Relaxed structures: P-4m2 InGaAs2(112) [zincblende (110)] on Imma Zn2SnO4(010) [spinel (110)]

1 cell of InGaAs2(112) on 1 of Zn2SnO4(010), with [1-10] along [100]; the film is strained by +4.1% and +2.5% in the plane and −1.7% along its normal. The learned potential PET-MAD placed the film on the substrate, for up to three pairs of terminations. DFT then relaxed up to 6 Å on each side of the interface, with the rest of the substrate held and the rest of the film rigid, and the same atoms of each slab alone.

The interface (22 As, 11 Ga, 11 In, 64 O, 16 Sn and 32 Zn atoms), relaxed in r2SCAN+rVV10:
156
Lattice="5.9844 0 0 0 8.6596 0 0 0 60.48" pbc="T T F"
O 1.538 4.571 7.294
O 4.448 4.571 7.292
O 1.453 8.418 7.292
O 4.529 8.416 7.294
Zn 1.496 6.496 7.531
Zn 4.489 6.494 7.529
Zn 2.992 0.754 7.723
Zn 0.001 3.574 7.724
Sn 0 0.033 8.684
Sn 2.994 4.294 8.684
O 2.993 6.356 8.842
O 0.001 6.633 8.843
O 5.983 2.065 8.869
O 2.991 2.263 8.87
O 1.391 0.06 10.331
O 4.593 0.06 10.33
O 1.601 4.268 10.33
O 4.385 4.269 10.331
Zn 1.496 2.165 10.384
Zn 4.488 2.165 10.384
Zn 0 5.482 10.418
Zn 2.993 7.506 10.417
O 5.983 2.042 11.81
O 2.991 2.287 11.811
Sn 0 0 11.89
Sn 2.992 4.33 11.89
O 2.992 6.368 11.995
O 0 6.622 11.995
Zn 2.992 1.222 13.449
Zn 0 3.108 13.449
O 1.593 4.335 13.449
O 4.391 4.335 13.449
Zn 1.496 6.495 13.449
Zn 4.488 6.495 13.449
O 1.399 8.654 13.449
O 4.585 8.654 13.449
O 2.992 6.368 14.902
O 0 6.622 14.902
Sn 0 0 15.008
Sn 2.992 4.33 15.008
O 0 2.038 15.113
O 2.992 2.292 15.113
O 1.399 0.006 16.567
O 4.585 0.006 16.567
Zn 1.496 2.165 16.567
Zn 4.488 2.165 16.567
O 1.593 4.324 16.567
O 4.391 4.324 16.567
Zn 0 5.552 16.567
Zn 2.992 7.438 16.567
O 0 2.038 18.02
O 2.992 2.292 18.02
Sn 0 0 18.126
Sn 2.992 4.33 18.126
O 2.992 6.368 18.231
O 0 6.622 18.231
Zn 2.992 1.222 19.685
Zn 0 3.108 19.685
O 1.593 4.335 19.685
O 4.391 4.335 19.685
Zn 1.496 6.495 19.685
Zn 4.488 6.495 19.685
O 1.399 8.654 19.685
O 4.585 8.654 19.685
O 2.992 6.368 21.138
O 0 6.622 21.138
Sn 0 0 21.244
Sn 2.992 4.33 21.244
O 0 2.038 21.349
O 2.992 2.292 21.349
O 1.399 0.006 22.803
O 4.585 0.006 22.803
Zn 1.496 2.165 22.803
Zn 4.488 2.165 22.803
O 1.593 4.324 22.803
O 4.391 4.324 22.803
Zn 0 5.552 22.803
Zn 2.992 7.438 22.803
O 0 2.038 24.256
O 2.992 2.292 24.256
Sn 0 0 24.362
Sn 2.992 4.33 24.362
O 2.992 6.368 24.467
O 0 6.622 24.467
Zn 2.98 1.188 25.888
Zn 5.978 3.1 25.934
O 1.583 4.326 25.906
O 4.395 4.334 25.917
Zn 1.467 6.487 25.915
Zn 4.486 6.494 25.897
O 4.576 8.649 25.881
O 1.36 -0.001 25.959
O 2.968 6.337 27.301
O 5.966 6.617 27.388
O 3.002 2.308 27.514
Sn 2.985 4.324 27.46
Sn 5.911 8.65 27.513
O 5.972 2.06 27.653
O 4.473 0.049 28.864
Zn 1.553 2.119 28.884
Zn 3.051 7.477 28.875
O 1.394 0.055 29.04
O 1.435 4.312 28.981
Zn 4.444 2.026 29.074
O 4.283 4.359 29.101
Zn 5.832 5.622 29.073
O 2.915 2.352 30.383
Sn 2.736 4.46 30.529
O 2.81 6.479 30.51
O 5.74 6.735 30.778
Sn 0.707 8.491 30.932
O 5.513 1.502 30.954
Ga 4.024 1.922 32.046
In 4.178 6.672 32.279
As 2.573 0.065 32.757
As 3.312 4.19 32.969
As 5.69 2 34.333
In 1.084 4.293 34.519
As 5.75 6.66 34.514
Ga 1.168 0.059 34.803
In 4.226 2.249 36.515
Ga 4.229 6.497 36.521
As 2.709 4.455 36.617
As 2.845 8.612 36.57
As 5.739 6.463 38.524
In 1.2 0.051 38.603
Ga 1.221 4.383 38.6
As 5.741 2.3 38.679
Ga 4.213 2.251 40.646
As 2.747 4.331 40.569
In 4.192 6.579 40.649
As 2.749 0.168 40.724
As 5.739 2.2 42.615
Ga 1.221 0.119 42.691
In 1.2 4.447 42.694
As 5.741 6.696 42.77
As 2.747 0.068 44.661
In 4.192 2.316 44.74
Ga 4.213 6.647 44.737
As 2.749 4.564 44.815
As 5.739 6.596 46.706
In 1.2 0.184 46.785
Ga 1.221 4.516 46.782
As 5.741 2.433 46.861
Ga 4.209 2.38 48.813
As 2.708 4.444 48.78
In 4.169 6.688 48.805
As 2.739 0.296 48.91
As 5.753 2.307 50.801
Ga 1.225 0.231 50.919
As 5.756 6.817 50.932
In 1.21 4.567 50.983
Ga 3.803 6.766 52.408
In 3.769 2.374 52.493
As 2.485 0.105 53.051
As 2.684 4.704 53.187

The strained slab of P-4m2 InGaAs2(112) [zincblende (110)] alone (22 As, 11 Ga and 11 In atoms), relaxed in r2SCAN+rVV10:
44
Lattice="5.9844 0 0 0 8.6596 0 0 0 34.56" pbc="T T F"
As 2.687 4.19 6.799
As 2.47 0.139 6.92
In 3.745 6.533 7.48
Ga 3.785 2.126 7.593
As 5.749 2.079 9.042
In 1.193 4.344 8.986
Ga 1.221 0.004 9.057
As 5.742 6.602 9.168
As 2.729 8.601 11.064
In 4.151 2.216 11.163
As 2.693 4.461 11.188
Ga 4.197 6.52 11.153
As 5.722 6.465 13.11
In 1.183 0.053 13.189
Ga 1.204 4.384 13.186
As 5.724 2.302 13.264
Ga 4.196 2.253 15.231
As 2.73 4.333 15.155
In 4.175 6.581 15.234
As 2.732 0.17 15.31
As 5.722 2.201 17.201
Ga 1.204 0.121 17.277
In 1.183 4.449 17.28
As 5.724 6.698 17.355
As 2.73 0.07 19.246
In 4.175 2.317 19.325
Ga 4.196 6.649 19.322
As 2.732 4.566 19.401
As 5.722 6.598 21.292
In 1.183 0.186 21.371
As 5.724 2.434 21.446
Ga 1.204 4.517 21.368
Ga 4.192 2.382 23.399
As 2.691 4.446 23.366
In 4.152 6.69 23.391
As 2.722 0.298 23.495
As 5.736 2.308 25.387
Ga 1.208 0.232 25.505
As 5.739 6.818 25.518
In 1.193 4.569 25.569
Ga 3.786 6.768 26.994
In 3.752 2.376 27.078
As 2.468 0.106 27.637
As 2.667 4.706 27.773

The interface (22 As, 11 Ga, 11 In, 64 O, 16 Sn and 32 Zn atoms), relaxed in r2SCAN+rVV10:
156
Lattice="5.9844 0 0 0 8.6596 0 0 0 60.48" pbc="T T F"
O 0.005 2.157 7.193
O 2.995 2.173 7.189
O 2.994 6.004 7.283
O 0.005 6.984 7.286
Sn 0.003 0.271 7.43
Sn 2.993 4.059 7.429
Zn 1.502 6.497 8.669
Zn 4.493 6.492 8.667
O 1.439 0.024 8.906
O 4.549 0.022 8.904
Zn 2.995 1.258 8.922
Zn 0.001 3.07 8.925
O 1.557 4.306 8.904
O 4.429 4.306 8.905
O 2.991 6.412 10.221
O 5.983 6.577 10.221
Sn 2.993 4.396 10.445
Sn 0 8.593 10.445
O 0 1.984 10.56
O 2.993 2.345 10.557
Zn 0.001 5.582 11.945
Zn 2.993 7.408 11.945
Zn 1.499 2.163 11.975
Zn 4.491 2.166 11.976
O 1.59 4.351 11.985
O 4.395 4.352 11.986
O 1.402 8.638 11.985
O 4.583 8.639 11.985
O 0 2.038 13.428
O 2.992 2.292 13.428
Sn 0 0 13.533
Sn 2.992 4.33 13.533
O 2.992 6.368 13.639
O 0 6.622 13.639
Zn 2.992 1.222 15.092
Zn 0 3.108 15.092
O 1.593 4.335 15.092
O 4.391 4.335 15.092
Zn 1.496 6.495 15.092
Zn 4.488 6.495 15.092
O 1.399 8.654 15.092
O 4.585 8.654 15.092
O 2.992 6.368 16.546
O 0 6.622 16.546
Sn 0 0 16.651
Sn 2.992 4.33 16.651
O 0 2.038 16.757
O 2.992 2.292 16.757
O 1.399 0.006 18.21
O 4.585 0.006 18.21
Zn 1.496 2.165 18.21
Zn 4.488 2.165 18.21
O 1.593 4.324 18.21
O 4.391 4.324 18.21
Zn 0 5.552 18.21
Zn 2.992 7.438 18.21
O 0 2.038 19.664
O 2.992 2.292 19.664
Sn 0 0 19.769
Sn 2.992 4.33 19.769
O 2.992 6.368 19.875
O 0 6.622 19.875
Zn 2.992 1.222 21.328
Zn 0 3.108 21.328
O 1.593 4.335 21.328
O 4.391 4.335 21.328
Zn 1.496 6.495 21.328
Zn 4.488 6.495 21.328
O 1.399 8.654 21.328
O 4.585 8.654 21.328
O 2.992 6.368 22.782
O 0 6.622 22.782
Sn 0 0 22.887
Sn 2.992 4.33 22.887
O 0 2.038 22.993
O 2.992 2.292 22.993
O 1.399 0.006 24.446
O 4.585 0.006 24.446
Zn 1.496 2.165 24.446
Zn 4.488 2.165 24.446
O 1.593 4.324 24.446
O 4.391 4.324 24.446
Zn 0 5.552 24.446
Zn 2.992 7.438 24.446
O 0.001 2.043 25.885
O 2.988 2.291 25.894
Sn 0.004 0.012 26.012
Sn 2.988 4.322 26.013
O 2.984 6.361 26.089
O 0.007 6.631 26.081
Zn 3.004 1.209 27.525
Zn 5.973 3.168 27.498
O 4.381 4.364 27.542
Zn 1.49 6.483 27.503
Zn 4.498 6.481 27.489
O 1.616 4.344 27.61
O 1.403 8.643 27.579
O 4.586 8.631 27.556
O 0.013 6.628 28.946
O 2.973 6.368 28.966
O 0.014 2.031 29.097
O 3.023 2.285 29.194
Sn 3.02 4.351 29.206
Sn 5.983 8.643 29.173
Zn 3.087 7.835 30.11
Zn 1.466 2.206 30.399
Zn 5.886 5.441 30.448
O 4.47 4.197 30.518
O 1.528 0.177 30.622
O 4.578 0.157 30.592
Zn 4.585 2.213 30.579
O 1.594 4.179 30.773
As 5.848 2.285 32.74
Ga 1.381 4.259 32.748
As 0.095 6.333 32.676
In 1.142 0.019 32.789
As 3.038 4.149 34.561
In 4.386 6.428 34.637
As 3.005 0.051 34.66
Ga 4.455 2.097 34.737
As 0.037 2.036 36.643
In 1.433 4.318 36.66
As 5.967 6.561 36.747
Ga 1.485 8.613 36.659
As 2.99 8.559 38.642
In 4.436 2.147 38.721
Ga 4.456 6.478 38.718
As 2.992 4.396 38.797
As 5.982 6.427 40.688
In 1.444 0.015 40.767
As 0 2.264 40.842
Ga 1.464 4.346 40.764
As 2.99 4.295 42.733
Ga 4.456 2.215 42.809
In 4.436 6.543 42.812
As 2.992 0.132 42.888
As 5.982 2.163 44.779
Ga 1.464 0.083 44.855
In 1.444 4.411 44.858
As 0 6.66 44.933
As 2.99 0.032 46.824
In 4.436 2.279 46.903
Ga 4.456 6.611 46.9
As 2.992 4.528 46.979
In 1.42 0.124 48.923
Ga 1.461 4.475 48.931
As 5.944 6.54 48.898
As 5.974 2.392 49.028
As 3.004 4.402 50.92
Ga 4.461 2.326 51.037
As 3.007 0.253 51.05
In 4.446 6.663 51.102
Ga 1.054 0.202 52.526
In 1.02 4.469 52.611
As 5.721 2.2 53.169
As 5.92 6.8 53.305
